Relaxed structures from a DFT study of the etch step (*N)Si(OH)3 + H2O(g) → *NH + Si(OH)4(g) (H2O breaking the last Si-N back bond; once the site has reacted with 2 H2O) on β-Si3N4(0001) with 6.0 NH2 and 6.0 NH per nm²

They can include metastable forms and reference structures, such as a clean host or a free molecule. Learned potentials proposed many of the starting structures, and made any amorphous part.

A slab (H48N68O3Si45), relaxed in r2SCAN+rVV10 with the first 60 atoms held:
164
Lattice="13.1581 0 0 -6.5791 11.3953 0 0 0 22.5" pbc="T T F"
H 10.907 0.976 6
H 6.859 1.361 6
H 1.971 1.461 6
H 4.328 4.775 6
H 0.28 5.159 6
H 8.55 5.26 6
H -2.251 8.573 6
H 6.859 8.958 6
H 1.971 9.058 6
H 4.546 1.866 6.36
H -0.657 2.727 6.36
H 9.269 3.005 6.359
H -2.033 5.664 6.36
H 5.922 6.525 6.36
H 2.689 6.803 6.359
H 4.546 9.463 6.36
H -0.657 10.323 6.36
H -3.89 10.602 6.359
N 8.772 0 7.197
Si 10.487 0.212 7.197
Si 7.731 1.379 7.197
Si 1.52 2.207 7.197
N -0.203 2.392 7.197
N 4.609 2.426 7.197
N 8.752 2.779 7.197
N 2.193 3.798 7.197
Si 3.908 4.011 7.197
Si 1.152 5.177 7.197
Si 8.099 6.006 7.197
N -1.97 6.225 7.197
N 6.376 6.191 7.197
N 2.173 6.577 7.197
N -4.386 7.597 7.197
Si -2.672 7.809 7.197
Si 7.731 8.975 7.197
Si 1.52 9.804 7.197
N -0.203 9.989 7.197
N 4.609 10.023 7.197
N -4.406 10.375 7.197
N 4.386 0 8.649
N 10.985 1.02 8.649
N 1.97 1.372 8.649
N 6.783 1.406 8.649
Si 5.059 1.591 8.649
Si -1.152 2.42 8.649
Si 9.251 3.586 8.649
N -2.193 3.799 8.649
N 4.406 4.818 8.649
N 0.203 5.205 8.649
N 8.549 5.171 8.649
Si -1.52 5.389 8.649
Si 5.427 6.218 8.649
Si 2.672 7.384 8.649
N 4.386 7.597 8.649
N -2.173 8.617 8.649
N 1.97 8.969 8.649
N 6.782 9.003 8.649
Si 5.059 9.188 8.649
Si -1.152 10.017 8.649
Si -3.908 11.183 8.649
N 8.766 0.003 10.128
Si 10.485 0.2 10.098
Si 7.737 1.396 10.102
Si 1.5 2.214 10.091
N -0.225 2.4 10.093
N 4.632 2.422 10.092
N 8.762 2.798 10.1
Si 3.917 4 10.115
Si 1.158 5.187 10.124
Si 8.083 6.003 10.101
N -1.936 6.215 10.103
N 6.357 6.181 10.093
N 2.178 6.591 10.092
N 8.773 7.59 10.131
Si -2.661 7.794 10.102
Si 7.742 8.982 10.1
Si 1.508 9.805 10.1
N -0.215 9.986 10.092
N 4.617 10.015 10.091
N -4.379 10.368 10.09
N 2.196 3.798 10.169
N 1.99 1.329 11.454
Si -1.178 2.408 11.542
Si 2.679 7.403 11.545
Si -3.881 11.182 11.538
N 10.971 1.003 11.552
N 6.794 1.431 11.558
Si 5.073 1.594 11.553
Si 9.25 3.611 11.561
N 4.395 4.804 11.583
N 0.247 5.194 11.606
N 8.539 5.185 11.557
Si -1.477 5.386 11.569
Si 5.412 6.213 11.555
N 4.396 7.61 11.632
N -2.174 8.615 11.551
N 1.959 8.975 11.553
N 6.806 9.052 11.56
Si 5.082 9.195 11.552
Si -1.147 10.004 11.556
N -2.186 3.806 11.659
N -2.17 11.391 11.659
H 2.175 1.964 12.224
N -0.205 2.382 12.947
N 4.512 2.455 12.919
N 8.753 2.73 12.942
N -2.049 6.263 12.919
N 6.45 6.277 12.902
N 2.225 6.506 12.914
N -0.149 10.002 12.94
N 4.572 10.061 12.936
Si 10.465 0.227 13.021
Si 7.72 1.367 13.019
Si 8.133 6.05 13.004
Si -2.679 7.843 13.015
Si 7.72 9.004 13.033
Si 1.545 9.797 13.022
N -4.41 10.4 12.989
H 0.235 1.486 13.113
Si 3.938 4.063 13.093
Si 1.158 5.192 13.121
N 8.762 0 13.181
N -4.381 7.647 13.18
H 4.143 1.8 13.603
H 9.498 2.703 13.635
N 2.235 3.873 13.563
H -2.437 5.641 13.625
H 2.954 6.527 13.624
H 6.088 6.921 13.603
H 4.174 9.425 13.626
H -3.615 10.251 13.617
H -0.494 10.679 13.62
H -0.726 2.673 13.761
H 2.002 0.558 14.032
N 6.707 1.309 14.419
N 4.554 4.956 14.422
N 8.671 5.212 14.419
H -0.48 6.228 14.357
N -2.232 8.742 14.42
N 6.722 8.92 14.439
N 2.109 8.964 14.425
N 10.858 1.08 14.483
H 8.345 4.263 14.537
H 5.544 5.141 14.459
N 0.219 5.515 14.52
O 2.354 1.247 14.635
H 6.057 2.071 14.556
H 1.787 8.02 14.59
H -1.253 8.94 14.569
H 6.056 9.663 14.586
H 11.804 1.17 14.823
Si 1.949 2.804 14.876
H -0.214 4.729 14.984
H 10.252 0.812 15.247
H 7.185 1.075 15.278
H 4.174 4.675 15.316
H 8.579 5.739 15.277
H -2.683 8.44 15.272
H 7.229 8.714 15.288
H 2.086 9.508 15.276
O 0.436 2.868 15.557
O 2.962 3.203 16.129
H 0.498 3.136 16.477
H 3.346 2.434 16.556

A slab (H48N68O3Si45), relaxed in r2SCAN+rVV10 with the first 60 atoms held:
164
Lattice="13.1581 0 0 -6.5791 11.3953 0 0 0 22.5" pbc="T T F"
H 10.91 0.98 6
H 6.86 1.36 6
H 1.97 1.46 6
H 4.33 4.77 6
H 0.28 5.16 6
H 8.55 5.26 6
H -2.25 8.57 6
H 6.86 8.96 6
H 1.97 9.06 6
H 4.55 1.87 6.36
H -0.66 2.73 6.36
H 9.27 3 6.36
H -2.03 5.66 6.36
H 5.92 6.52 6.36
H 2.69 6.8 6.36
H 4.55 9.46 6.36
H -0.66 10.32 6.36
H -3.89 10.6 6.36
N 8.77 0 7.2
Si 10.49 0.21 7.2
Si 7.73 1.38 7.2
Si 1.52 2.21 7.2
N -0.2 2.39 7.2
N 4.61 2.43 7.2
N 8.75 2.78 7.2
N 2.19 3.8 7.2
Si 3.91 4.01 7.2
Si 1.15 5.18 7.2
Si 8.1 6.01 7.2
N -1.97 6.22 7.2
N 6.38 6.19 7.2
N 2.17 6.58 7.2
N 8.768 7.6 7.2
Si -2.67 7.81 7.2
Si 7.73 8.98 7.2
Si 1.52 9.8 7.2
N -0.2 9.99 7.2
N 4.61 10.02 7.2
N -4.41 10.38 7.2
N 4.39 0 8.65
N 10.98 1.02 8.65
N 1.97 1.37 8.65
N 6.78 1.41 8.65
Si 5.06 1.59 8.65
Si -1.15 2.42 8.65
Si 9.25 3.59 8.65
N -2.19 3.8 8.65
N 4.41 4.82 8.65
N 0.2 5.2 8.65
N 8.55 5.17 8.65
Si -1.52 5.39 8.65
Si 5.43 6.22 8.65
Si 2.67 7.38 8.65
N 4.39 7.6 8.65
N -2.17 8.62 8.65
N 1.97 8.97 8.65
N 6.78 9 8.65
Si 5.06 9.19 8.65
Si -1.15 10.02 8.65
Si -3.91 11.18 8.65
N 8.764 0.002 10.128
Si 10.482 0.199 10.098
Si 7.735 1.397 10.104
Si 1.503 2.214 10.093
N -0.221 2.4 10.088
N 4.631 2.42 10.095
N 8.758 2.8 10.099
Si 3.921 4.001 10.119
Si 1.157 5.187 10.125
Si 8.085 6.005 10.101
N -1.935 6.217 10.105
N 6.36 6.184 10.093
N 2.176 6.591 10.096
N -4.381 7.592 10.132
Si -2.657 7.798 10.105
Si 7.742 8.982 10.102
Si 1.508 9.805 10.101
N -0.214 9.985 10.094
N 4.618 10.016 10.092
N -4.38 10.368 10.093
N 2.197 3.801 10.176
N 10.968 1.006 11.547
N 2.004 1.333 11.455
Si -1.183 2.409 11.532
Si 2.682 7.406 11.548
Si -3.88 11.181 11.544
N 6.795 1.432 11.561
Si 5.074 1.59 11.556
Si 9.245 3.612 11.56
N -2.191 3.807 11.649
N 4.404 4.803 11.587
N 0.243 5.203 11.615
N 8.541 5.188 11.557
Si -1.487 5.384 11.569
Si 5.416 6.216 11.554
N 4.398 7.612 11.633
N -2.162 8.607 11.559
N 1.959 8.974 11.556
N 6.809 9.05 11.562
Si 5.086 9.199 11.554
Si -1.142 10.002 11.561
N -2.167 11.386 11.66
H 2.215 1.968 12.219
N -0.19 2.41 12.905
N 4.511 2.446 12.924
N 8.752 2.737 12.944
N -2.046 6.249 12.937
N 6.454 6.288 12.898
N 2.244 6.5 12.924
N -0.14 10.008 12.944
N 4.578 10.068 12.935
Si 10.476 0.237 13.023
Si 7.722 1.372 13.022
Si 8.133 6.052 13.004
Si -2.671 7.841 13.024
Si 7.726 9.004 13.035
Si 1.554 9.809 13.02
N -4.412 10.399 12.989
H 0.333 1.561 13.06
Si 3.962 4.06 13.103
Si 1.178 5.172 13.097
N 8.771 0.009 13.181
N -4.374 7.644 13.182
H 4.141 1.801 13.617
H 9.504 2.702 13.63
N 2.265 3.894 13.589
H -2.508 5.622 13.598
H 3.021 6.466 13.584
H 6.092 6.931 13.6
H 4.184 9.437 13.632
H -3.628 10.279 13.635
H -0.482 10.693 13.618
H -0.66 2.697 13.748
H 1.95 0.622 14.125
H -0.638 6.009 14.291
N 6.715 1.299 14.423
N 4.592 4.96 14.421
H 5.584 5.14 14.44
N 8.674 5.212 14.415
N -2.22 8.738 14.424
N 6.728 8.915 14.44
N 2.134 8.973 14.415
N 10.874 1.103 14.47
H 8.361 4.259 14.536
N 0.141 5.387 14.492
H 1.863 8.009 14.532
H 6.048 2.042 14.579
H -1.245 8.956 14.565
H 6.073 9.669 14.593
O 2.348 1.284 14.718
H 11.819 1.233 14.8
Si 1.947 2.85 14.937
H 10.277 0.855 15.248
H 7.192 1.05 15.278
H 0.044 3.813 15.312
H 4.241 4.648 15.318
H 8.608 5.736 15.276
H 0.677 5.771 15.264
H -2.672 8.456 15.282
H 7.235 8.705 15.289
H 2.082 9.487 15.283
O 0.442 2.938 15.561
O 3.012 3.312 16.12
H 2.949 2.785 16.919

A slab (H48N68O3Si45), relaxed in r2SCAN+rVV10 with the first 60 atoms held:
164
Lattice="13.1581 0 0 -6.5791 11.3953 0 0 0 22.5" pbc="T T F"
H 10.91 0.98 6
H 6.86 1.36 6
H 1.97 1.46 6
H 4.33 4.77 6
H 0.28 5.16 6
H 8.55 5.26 6
H -2.25 8.57 6
H 6.86 8.96 6
H 1.97 9.06 6
H 4.55 1.87 6.36
H -0.66 2.73 6.36
H 9.27 3 6.36
H -2.03 5.66 6.36
H 5.92 6.52 6.36
H 2.69 6.8 6.36
H 4.55 9.46 6.36
H -0.66 10.32 6.36
H -3.89 10.6 6.36
N 8.77 0 7.2
Si 10.49 0.21 7.2
Si 7.73 1.38 7.2
Si 1.52 2.21 7.2
N -0.2 2.39 7.2
N 4.61 2.43 7.2
N 8.75 2.78 7.2
N 2.19 3.8 7.2
Si 3.91 4.01 7.2
Si 1.15 5.18 7.2
Si 8.1 6.01 7.2
N -1.97 6.22 7.2
N 6.38 6.19 7.2
N 2.17 6.58 7.2
N 8.768 7.6 7.2
Si -2.67 7.81 7.2
Si 7.73 8.98 7.2
Si 1.52 9.8 7.2
N -0.2 9.99 7.2
N 4.61 10.02 7.2
N -4.41 10.38 7.2
N 4.39 0 8.65
N 10.98 1.02 8.65
N 1.97 1.37 8.65
N 6.78 1.41 8.65
Si 5.06 1.59 8.65
Si -1.15 2.42 8.65
Si 9.25 3.59 8.65
N -2.19 3.8 8.65
N 4.41 4.82 8.65
N 0.2 5.2 8.65
N 8.55 5.17 8.65
Si -1.52 5.39 8.65
Si 5.43 6.22 8.65
Si 2.67 7.38 8.65
N 4.39 7.6 8.65
N -2.17 8.62 8.65
N 1.97 8.97 8.65
N 6.78 9 8.65
Si 5.06 9.19 8.65
Si -1.15 10.02 8.65
Si -3.91 11.18 8.65
N 8.767 0.015 10.126
Si 10.486 0.205 10.104
Si 7.734 1.405 10.105
Si 1.509 2.211 10.086
N -0.22 2.4 10.093
N 4.634 2.425 10.089
N 8.765 2.802 10.102
Si 3.92 4.002 10.119
Si 1.158 5.185 10.125
Si 8.082 5.998 10.106
N -1.933 6.213 10.106
N 6.354 6.175 10.101
N 2.173 6.596 10.102
N 8.774 7.583 10.129
Si -2.661 7.793 10.104
Si 7.74 8.973 10.101
Si 1.509 9.82 10.096
N -0.213 9.984 10.093
N 4.618 10.019 10.094
N -4.385 10.359 10.087
N 2.196 3.8 10.173
N 2.054 1.333 11.425
Si 5.061 1.575 11.542
Si -1.176 2.396 11.549
Si 2.682 7.439 11.534
N 1.969 9.003 11.547
Si -3.88 11.161 11.539
N 10.973 1.004 11.565
N 6.785 1.436 11.558
Si 9.254 3.608 11.567
N 4.378 4.81 11.595
N 0.249 5.187 11.622
N 8.538 5.179 11.562
Si -1.486 5.387 11.575
Si 5.409 6.212 11.564
N 4.397 7.615 11.638
N -2.172 8.602 11.554
N 6.804 9.031 11.558
Si 5.088 9.203 11.556
Si -1.147 9.989 11.558
N -2.175 3.8 11.666
N -2.167 11.371 11.654
H 2.364 1.938 12.179
H 0.683 2.809 12.827
H 0.262 1.276 12.878
N -0.14 2.214 12.923
N 4.44 2.429 12.88
N 8.752 2.73 12.943
N -2.053 6.263 12.922
N 6.437 6.258 12.923
N 2.187 6.611 12.932
N -0.151 9.983 12.945
N 4.572 10.072 12.936
Si 10.454 0.235 13.035
Si 7.711 1.374 13.02
Si 8.129 6.037 13.015
Si -2.69 7.847 13.025
Si 7.72 9 13.036
Si 1.543 9.806 13.025
N -4.444 10.39 12.959
Si 3.916 4.039 13.097
Si 1.156 5.285 13.124
N 8.752 0.007 13.18
N -4.391 7.632 13.181
H 4.17 1.816 13.643
H 9.506 2.673 13.628
N 2.214 3.967 13.585
H -2.447 5.639 13.625
H 6.103 6.94 13.605
H -0.511 10.643 13.632
H 2.872 6.715 13.672
H 4.226 9.436 13.651
H -3.767 10.446 13.716
N 6.684 1.332 14.408
H 5.612 5.017 14.408
N 8.677 5.202 14.423
H -0.495 6.292 14.372
N -2.233 8.717 14.438
N 6.718 8.904 14.441
N 10.834 1.121 14.461
H 8.38 4.245 14.548
N 4.673 4.659 14.513
N 0.191 5.561 14.535
N 2.101 9.001 14.454
H 6.073 2.124 14.552
H 0.128 2.517 14.575
H -1.26 8.919 14.605
H 6.115 9.693 14.626
H 11.771 1.382 14.713
H 1.685 8.113 14.692
H -0.306 4.764 14.919
Si 2.032 3.398 15.246
H 4.141 5.193 15.187
H 10.305 0.848 15.278
H 7.145 1.08 15.271
H 8.615 5.724 15.285
H -2.715 8.459 15.287
H 7.229 8.655 15.277
H 2.125 9.604 15.265
O 0.566 2.735 15.44
O 3.184 2.29 15.602
H 4.03 2.722 15.774
H 1.581 5.315 16.124
O 2.244 4.632 16.308

A slab (H48N68O3Si45), relaxed in r2SCAN+rVV10 with the first 60 atoms held:
164
Lattice="13.1581 0 0 -6.5791 11.3953 0 0 0 25" pbc="T T F"
H 10.91 0.98 6
H 6.86 1.36 6
H 1.97 1.46 6
H 4.33 4.77 6
H 0.28 5.16 6
H 8.55 5.26 6
H -2.25 8.57 6
H 6.86 8.96 6
H 1.97 9.06 6
H 4.55 1.87 6.36
H -0.66 2.73 6.36
H 9.27 3 6.36
H -2.03 5.66 6.36
H 5.92 6.52 6.36
H 2.69 6.8 6.36
H 4.55 9.46 6.36
H -0.66 10.32 6.36
H -3.89 10.6 6.36
N 8.77 0 7.2
Si 10.49 0.21 7.2
Si 7.73 1.38 7.2
Si 1.52 2.21 7.2
N -0.2 2.39 7.2
N 4.61 2.43 7.2
N 8.75 2.78 7.2
N 2.19 3.8 7.2
Si 3.91 4.01 7.2
Si 1.15 5.18 7.2
Si 8.1 6.01 7.2
N -1.97 6.22 7.2
N 6.38 6.19 7.2
N 2.17 6.58 7.2
N 8.768 7.6 7.2
Si -2.67 7.81 7.2
Si 7.73 8.98 7.2
Si 1.52 9.8 7.2
N -0.2 9.99 7.2
N 4.61 10.02 7.2
N -4.41 10.38 7.2
N 4.39 0 8.65
N 10.98 1.02 8.65
N 1.97 1.37 8.65
N 6.78 1.41 8.65
Si 5.06 1.59 8.65
Si -1.15 2.42 8.65
Si 9.25 3.59 8.65
N -2.19 3.8 8.65
N 4.41 4.82 8.65
N 0.2 5.2 8.65
N 8.55 5.17 8.65
Si -1.52 5.39 8.65
Si 5.43 6.22 8.65
Si 2.67 7.38 8.65
N 4.39 7.6 8.65
N -2.17 8.62 8.65
N 1.97 8.97 8.65
N 6.78 9 8.65
Si 5.06 9.19 8.65
Si -1.15 10.02 8.65
Si -3.91 11.18 8.65
N 8.764 0.002 10.128
Si 10.482 0.2 10.098
Si 7.735 1.397 10.104
Si 1.503 2.214 10.093
N -0.221 2.4 10.088
N 4.631 2.42 10.095
N 8.758 2.8 10.099
Si 3.921 4 10.119
Si 1.157 5.187 10.125
Si 8.086 6.005 10.101
N -1.934 6.217 10.105
N 6.36 6.184 10.093
N 2.176 6.591 10.097
N -4.381 7.592 10.131
Si -2.657 7.798 10.105
Si 7.742 8.982 10.102
Si 1.508 9.805 10.101
N -0.214 9.985 10.094
N 4.618 10.016 10.092
N -4.379 10.368 10.093
N 2.197 3.801 10.176
N 10.968 1.006 11.547
N 2.003 1.333 11.455
Si -1.182 2.409 11.532
Si 2.682 7.406 11.548
Si -3.88 11.181 11.544
N 6.795 1.432 11.561
Si 5.074 1.59 11.557
Si 9.246 3.611 11.559
N -2.191 3.807 11.65
N 4.404 4.803 11.586
N 0.243 5.202 11.615
N 8.541 5.188 11.557
Si -1.487 5.384 11.569
Si 5.417 6.216 11.553
N 4.398 7.612 11.633
N -2.162 8.607 11.559
N 1.959 8.974 11.556
N 6.809 9.05 11.562
Si 5.086 9.199 11.554
Si -1.142 10.002 11.561
N -2.168 11.386 11.661
H 2.21 1.967 12.22
N -0.19 2.409 12.905
N 4.512 2.446 12.924
N 8.752 2.736 12.943
N -2.046 6.249 12.937
N 6.454 6.288 12.898
N 2.243 6.501 12.924
N -0.14 10.008 12.944
N 4.579 10.069 12.935
Si 10.476 0.237 13.024
Si 7.721 1.372 13.023
Si 8.133 6.051 13.004
Si -2.671 7.841 13.024
Si 7.726 9.003 13.035
Si 1.554 9.809 13.021
N -4.413 10.4 12.989
H 0.327 1.556 13.064
Si 3.962 4.06 13.103
Si 1.179 5.172 13.097
N 8.771 0.009 13.181
N -4.374 7.644 13.182
H 4.141 1.801 13.617
H 9.504 2.701 13.63
N 2.266 3.894 13.589
H -2.508 5.622 13.599
H 3.02 6.467 13.584
H 6.092 6.93 13.6
H 4.186 9.437 13.632
H -3.629 10.28 13.635
H -0.482 10.692 13.619
H -0.66 2.7 13.747
H 1.95 0.621 14.124
H -0.638 6.009 14.292
N 6.715 1.3 14.423
N 4.592 4.96 14.421
H 5.584 5.14 14.44
N 8.674 5.212 14.415
N -2.22 8.738 14.425
N 6.727 8.915 14.44
N 2.134 8.974 14.416
N 10.873 1.102 14.471
H 8.362 4.259 14.536
N 0.142 5.387 14.492
H 1.861 8.009 14.535
H 6.048 2.042 14.58
H -1.245 8.954 14.567
H 6.073 9.668 14.594
O 2.349 1.283 14.717
H 11.818 1.234 14.801
Si 1.948 2.849 14.937
H 10.276 0.856 15.248
H 7.191 1.049 15.278
H 0.046 3.814 15.313
H 4.241 4.648 15.317
H 8.607 5.735 15.276
H 0.678 5.771 15.264
H -2.674 8.457 15.282
H 7.235 8.702 15.289
H 2.084 9.488 15.283
O 0.443 2.939 15.561
O 3.014 3.311 16.119
H 2.953 2.783 16.917

A slab (H50N68O4Si45), relaxed in r2SCAN+rVV10 with the first 60 atoms held:
167
Lattice="13.1581 0 0 -6.5791 11.3953 0 0 0 25" pbc="T T F"
H 10.91 0.98 6
H 6.86 1.36 6
H 1.97 1.46 6
H 4.33 4.77 6
H 0.28 5.16 6
H 8.55 5.26 6
H -2.25 8.57 6
H 6.86 8.96 6
H 1.97 9.06 6
H 4.55 1.87 6.36
H -0.66 2.73 6.36
H 9.27 3 6.36
H -2.03 5.66 6.36
H 5.92 6.52 6.36
H 2.69 6.8 6.36
H 4.55 9.46 6.36
H -0.66 10.32 6.36
H -3.89 10.6 6.36
N 8.77 0 7.2
Si 10.49 0.21 7.2
Si 7.73 1.38 7.2
Si 1.52 2.21 7.2
N -0.2 2.39 7.2
N 4.61 2.43 7.2
N 8.75 2.78 7.2
N 2.19 3.8 7.2
Si 3.91 4.01 7.2
Si 1.15 5.18 7.2
Si 8.1 6.01 7.2
N -1.97 6.22 7.2
N 6.38 6.19 7.2
N 2.17 6.58 7.2
N 8.768 7.6 7.2
Si -2.67 7.81 7.2
Si 7.73 8.98 7.2
Si 1.52 9.8 7.2
N -0.2 9.99 7.2
N 4.61 10.02 7.2
N -4.41 10.38 7.2
N 4.39 0 8.65
N 10.98 1.02 8.65
N 1.97 1.37 8.65
N 6.78 1.41 8.65
Si 5.06 1.59 8.65
Si -1.15 2.42 8.65
Si 9.25 3.59 8.65
N -2.19 3.8 8.65
N 4.41 4.82 8.65
N 0.2 5.2 8.65
N 8.55 5.17 8.65
Si -1.52 5.39 8.65
Si 5.43 6.22 8.65
Si 2.67 7.38 8.65
N 4.39 7.6 8.65
N -2.17 8.62 8.65
N 1.97 8.97 8.65
N 6.78 9 8.65
Si 5.06 9.19 8.65
Si -1.15 10.02 8.65
Si -3.91 11.18 8.65
N 8.764 0.005 10.125
Si 10.482 0.202 10.099
Si 7.735 1.399 10.104
Si 1.502 2.213 10.094
N -0.222 2.4 10.089
N 4.633 2.421 10.094
N 8.757 2.802 10.1
Si 3.922 4.001 10.121
Si 1.156 5.185 10.126
Si 8.085 6.003 10.103
N -1.935 6.215 10.105
N 6.359 6.184 10.095
N 2.178 6.589 10.095
N -4.382 7.59 10.131
Si -2.658 7.795 10.105
Si 7.743 8.981 10.101
Si 1.509 9.809 10.1
N -0.213 9.982 10.093
N 4.618 10.018 10.091
N -4.38 10.366 10.092
N 2.199 3.801 10.178
N 10.969 1.007 11.547
N 2.003 1.33 11.453
Si -1.182 2.41 11.536
Si 2.681 7.411 11.54
Si -3.88 11.178 11.543
N 6.793 1.431 11.561
Si 5.072 1.579 11.551
Si 9.243 3.61 11.563
N 4.409 4.804 11.596
N 0.244 5.198 11.614
N 8.531 5.185 11.562
Si -1.485 5.383 11.571
Si 5.416 6.223 11.554
N 4.397 7.616 11.632
N -2.163 8.602 11.559
N 1.966 8.98 11.551
N 6.809 9.049 11.562
Si 5.087 9.204 11.553
Si -1.141 9.994 11.56
N -2.194 3.807 11.651
N -2.167 11.377 11.653
H 2.204 1.962 12.222
N -0.189 2.416 12.905
N 4.489 2.421 12.915
N 8.749 2.732 12.945
N -2.048 6.247 12.936
N 6.445 6.3 12.91
N 2.23 6.507 12.904
N -0.139 9.997 12.943
N 4.581 10.071 12.936
Si 10.477 0.24 13.025
Si 7.719 1.366 13.024
Si 8.131 6.053 13.008
Si -2.672 7.838 13.026
Si 7.729 9.009 13.034
Si 1.556 9.805 13.02
N -4.41 10.401 12.99
H 0.353 1.581 13.069
Si 3.951 4.035 13.093
Si 1.177 5.172 13.102
N 8.773 0.006 13.18
N -4.376 7.645 13.182
H 4.079 1.775 13.586
H 9.503 2.693 13.63
N 2.271 3.902 13.6
H -2.493 5.62 13.607
H 2.911 6.603 13.649
H 6.113 6.987 13.587
H 4.187 9.439 13.632
H -3.628 10.286 13.64
H -0.48 10.68 13.619
H -0.624 2.735 13.755
H 1.965 0.661 14.15
H 5.668 5.096 14.276
H -0.618 6.032 14.313
N 6.705 1.283 14.414
N 8.664 5.209 14.416
N -2.223 8.735 14.425
N 6.728 8.922 14.443
N 2.135 8.982 14.426
N 10.871 1.108 14.469
H 8.366 4.251 14.533
N 4.712 4.811 14.464
N 0.16 5.407 14.501
H 5.994 1.985 14.551
H 1.821 8.042 14.622
H -1.249 8.951 14.573
H 6.083 9.689 14.58
O 2.395 1.308 14.731
H 11.814 1.264 14.793
Si 1.981 2.863 14.991
H 4.684 4.155 15.242
H 0.733 5.794 15.249
H 10.278 0.868 15.251
H 7.156 1.038 15.284
H 0.077 3.858 15.299
H 8.609 5.726 15.282
H -2.682 8.463 15.283
H 7.261 8.758 15.287
H 2.119 9.546 15.265
H 3.63 5.81 15.442
O 0.464 2.981 15.569
O 2.896 6.114 16.05
O 3.058 3.236 16.178
H 2.925 4.133 16.519
H 3.277 6.822 16.576

A slab (H50N68O4Si45), relaxed in r2SCAN+rVV10 with the first 60 atoms held:
167
Lattice="13.1581 0 0 -6.5791 11.3953 0 0 0 25" pbc="T T F"
H 10.91 0.98 6
H 6.86 1.36 6
H 1.97 1.46 6
H 4.33 4.77 6
H 0.28 5.16 6
H 8.55 5.26 6
H -2.25 8.57 6
H 6.86 8.96 6
H 1.97 9.06 6
H 4.55 1.87 6.36
H -0.66 2.73 6.36
H 9.27 3 6.36
H -2.03 5.66 6.36
H 5.92 6.52 6.36
H 2.69 6.8 6.36
H 4.55 9.46 6.36
H -0.66 10.32 6.36
H -3.89 10.6 6.36
N 8.77 0 7.2
Si 10.49 0.21 7.2
Si 7.73 1.38 7.2
Si 1.52 2.21 7.2
N -0.2 2.39 7.2
N 4.61 2.43 7.2
N 8.75 2.78 7.2
N 2.19 3.8 7.2
Si 3.91 4.01 7.2
Si 1.15 5.18 7.2
Si 8.1 6.01 7.2
N -1.97 6.22 7.2
N 6.38 6.19 7.2
N 2.17 6.58 7.2
N 8.768 7.6 7.2
Si -2.67 7.81 7.2
Si 7.73 8.98 7.2
Si 1.52 9.8 7.2
N -0.2 9.99 7.2
N 4.61 10.02 7.2
N -4.41 10.38 7.2
N 4.39 0 8.65
N 10.98 1.02 8.65
N 1.97 1.37 8.65
N 6.78 1.41 8.65
Si 5.06 1.59 8.65
Si -1.15 2.42 8.65
Si 9.25 3.59 8.65
N -2.19 3.8 8.65
N 4.41 4.82 8.65
N 0.2 5.2 8.65
N 8.55 5.17 8.65
Si -1.52 5.39 8.65
Si 5.43 6.22 8.65
Si 2.67 7.38 8.65
N 4.39 7.6 8.65
N -2.17 8.62 8.65
N 1.97 8.97 8.65
N 6.78 9 8.65
Si 5.06 9.19 8.65
Si -1.15 10.02 8.65
Si -3.91 11.18 8.65
N 8.764 0.005 10.126
Si 10.482 0.202 10.098
Si 7.735 1.399 10.104
Si 1.502 2.213 10.094
N -0.222 2.4 10.089
N 4.633 2.421 10.094
N 8.757 2.802 10.1
Si 3.922 4 10.121
Si 1.156 5.185 10.126
Si 8.085 6.003 10.103
N -1.936 6.215 10.105
N 6.359 6.184 10.095
N 2.178 6.589 10.095
N -4.382 7.59 10.132
Si -2.658 7.795 10.105
Si 7.743 8.981 10.102
Si 1.509 9.809 10.099
N -0.213 9.982 10.093
N 4.619 10.018 10.091
N -4.38 10.366 10.092
N 2.199 3.8 10.178
N 10.969 1.007 11.547
N 2.003 1.329 11.453
Si -1.182 2.41 11.536
Si 2.682 7.411 11.539
Si -3.88 11.177 11.543
N 6.793 1.431 11.56
Si 5.072 1.579 11.551
Si 9.243 3.61 11.563
N 4.409 4.804 11.596
N 0.244 5.198 11.614
N 8.532 5.186 11.562
Si -1.485 5.383 11.571
Si 5.416 6.223 11.554
N 4.398 7.617 11.632
N -2.163 8.602 11.559
N 1.966 8.981 11.551
N 6.809 9.05 11.563
Si 5.087 9.204 11.553
Si -1.141 9.994 11.56
N -2.194 3.807 11.652
N -2.167 11.377 11.653
H 2.203 1.962 12.222
N -0.188 2.414 12.905
N 4.487 2.421 12.914
N 8.748 2.733 12.945
N -2.047 6.247 12.936
N 6.446 6.3 12.909
N 2.23 6.509 12.904
N -0.139 9.997 12.943
N 4.579 10.07 12.936
Si 10.476 0.24 13.024
Si 7.719 1.366 13.024
Si 8.131 6.053 13.009
Si -2.672 7.838 13.026
Si 7.729 9.008 13.035
Si 1.555 9.805 13.02
N -4.41 10.401 12.991
H 0.353 1.578 13.068
Si 3.951 4.035 13.092
Si 1.178 5.175 13.102
N 8.772 0.006 13.18
N -4.376 7.645 13.182
H 4.081 1.775 13.587
H 9.503 2.693 13.63
N 2.271 3.904 13.601
H -2.493 5.62 13.607
H 6.114 6.985 13.588
H 4.179 9.438 13.628
H -3.628 10.286 13.64
H -0.481 10.679 13.62
H 2.908 6.607 13.651
H -0.618 2.737 13.755
H 1.966 0.664 14.154
H 5.672 5.091 14.274
H -0.616 6.036 14.315
N 6.705 1.282 14.414
N 8.665 5.21 14.417
N -2.223 8.735 14.426
N 6.724 8.923 14.441
N 2.136 8.983 14.426
N 10.87 1.108 14.468
H 8.368 4.252 14.534
N 4.716 4.807 14.463
N 0.162 5.411 14.502
H 5.996 1.986 14.554
H 1.825 8.044 14.625
H -1.249 8.951 14.574
H 6.068 9.682 14.563
O 2.395 1.311 14.736
H 11.813 1.267 14.791
Si 1.981 2.867 14.992
H 4.688 4.151 15.241
H 0.737 5.801 15.248
H 10.279 0.866 15.252
H 7.155 1.033 15.283
H 0.077 3.863 15.3
H 8.608 5.728 15.282
H -2.683 8.464 15.283
H 7.255 8.781 15.291
H 2.125 9.548 15.264
H 3.644 5.812 15.434
O 0.463 2.984 15.567
O 2.913 6.129 16.041
O 3.055 3.243 16.18
H 2.927 4.144 16.514
H 3.306 6.831 16.567
